Relaxed structures from a DFT study of these cases:
- solid Al(iPr-guan)(NMe2)2; molecular crystal, 4 formula units per primitive cell
- gaseous Al(iPr-guan)(NMe2)2; 4 formula units per primitive cell

They can include metastable forms, forms that only their symmetry keeps from distorting, and reference structures, such as a clean host or a free molecule. Many lattices were held, and may come from another functional.

The crystal (AlC13H32N5), relaxed in rev-vdW-DF2 with the lattice free:
{"group": "P2_1/c", "cell": {"a": 8.674, "b": 15.057, "c": 15.24, "beta": 117.68}, "sites": [["Al", "4e", 0.2962, 0.7438, 0.5528], ["C", "4e", 0.0334, 0.1716, 0.4427], ["C", "4e", 0.0745, 0.5881, 0.1051], ["C", "4e", 0.0969, 0.6649, 0.3605], ["C", "4e", 0.1138, 0.6094, 0.7652], ["C", "4e", 0.134, 0.689, 0.6295], ["C", "4e", 0.1531, 0.1525, 0.8843], ["C", "4e", 0.1667, 0.1547, 0.5506], ["C", "4e", 0.2281, 0.505, 0.593], ["C", "4e", 0.356, 0.5686, 0.6713], ["C", "4e", 0.3931, 0.6986, 0.4015], ["C", "4e", 0.4306, 0.1638, 0.2868], ["C", "4e", 0.4657, 0.0646, 0.8256], ["C", "4e", 0.4971, 0.6027, 0.0545], ["H", "4e", 0.004, 0.1711, 0.1151], ["H", "4e", 0.0103, 0.0326, 0.397], ["H", "4e", 0.0444, 0.6298, 0.8069], ["H", "4e", 0.0452, 0.6953, 0.2854], ["H", "4e", 0.0991, 0.138, 0.5945], ["H", "4e", 0.0999, 0.5058, 0.5913], ["H", "4e", 0.1035, 0.1891, 0.4004], ["H", "4e", 0.1054, 0.5362, 0.7569], ["H", "4e", 0.1135, 0.5926, 0.3504], ["H", "4e", 0.1474, 0.5672, 0.0654], ["H", "4e", 0.1691, 0.6008, 0.183], ["H", "4e", 0.1966, 0.171, 0.9618], ["H", "4e", 0.1973, 0.0841, 0.8827], ["H", "4e", 0.2104, 0.5249, 0.5191], ["H", "4e", 0.2149, 0.197, 0.852], ["H", "4e", 0.2469, 0.2141, 0.584], ["H", "4e", 0.2502, 0.6295, 0.8083], ["H", "4e", 0.2539, 0.0991, 0.5569], ["H", "4e", 0.2772, 0.0638, 0.1073], ["H", "4e", 0.2894, 0.1528, 0.2621], ["H", "4e", 0.3536, 0.7269, 0.3266], ["H", "4e", 0.363, 0.0917, 0.4247], ["H", "4e", 0.3725, 0.5482, 0.7449], ["H", "4e", 0.3755, 0.1127, 0.7718], ["H", "4e", 0.4085, 0.5023, 0.3048], ["H", "4e", 0.427, 0.6132, 0.9737], ["H", "4e", 0.4298, 0.6281, 0.3983], ["H", "4e", 0.4438, 0.2219, 0.2468], ["H", "4e", 0.4494, 0.5388, 0.0706], ["H", "4e", 0.4774, 0.1046, 0.2622], ["H", "4e", 0.479, 0.0805, 0.8995], ["H", "4e", 0.4885, 0.2338, 0.0456], ["N", "4e", 0.0361, 0.6548, 0.6701], ["N", "4e", 0.0818, 0.7445, 0.0618], ["N", "4e", 0.2572, 0.7065, 0.4309], ["N", "4e", 0.2961, 0.6611, 0.6498], ["N", "4e", 0.4741, 0.6771, 0.1072]]}

A free molecule (1 Al, 13 C, 32 H and 5 N atoms), relaxed in rev-vdW-DF2:
51
pbc="F F F"
H 1.667 2.893 1.042
H 1.611 3.102 2.812
H 0.348 3.852 1.793
H -1.18 0.735 3.211
H -0.848 2.422 3.684
H 0.335 1.142 4.085
H -2.357 -2.542 -2.967
H -2.654 -0.815 -3.294
H -0.995 -1.472 -3.408
H -3.385 -2.267 -0.688
H -3.668 -0.538 -1.01
H -2.693 -1.034 0.406
H 3.003 -0.68 -2.765
H 3.422 -1.299 -1.147
H 2.593 0.278 -1.312
H 1.663 -2.755 -3.235
H 0.376 -3.203 -2.078
H 2.096 -3.381 -1.623
H -1.91 2.729 0.677
H -2.457 1.829 -0.763
H -2.224 3.601 -0.846
H 0.771 2.186 -2.694
H -0.623 3.295 -2.847
H -0.888 1.531 -2.763
H 2.275 -0.017 2.525
H 2.517 -1.337 1.348
H 2.471 -1.693 3.101
H -0.886 -2.908 1.821
H 0.585 -3.411 2.703
H 0.667 -3.061 0.955
H 0.228 3.308 -0.529
H 0.069 -1.044 3.184
N 0.235 1.734 2.035
N -1.689 -1.22 -1.435
N 1.344 -1.385 -1.633
N 0.167 1.193 -0.311
N -0.074 -0.481 1.138
C 0.996 2.964 1.906
C -0.389 1.486 3.323
C -1.931 -1.524 -2.829
C -2.904 -1.265 -0.65
C 2.639 -0.746 -1.716
C 1.369 -2.733 -2.162
C -1.827 2.666 -0.42
C -0.27 2.362 -2.383
C 2.036 -1.07 2.303
C 0.201 -2.757 1.907
C -0.375 2.441 -0.86
C 0.522 -1.293 2.206
C 0.114 0.852 0.998
Al -0.09 -0.67 -0.794
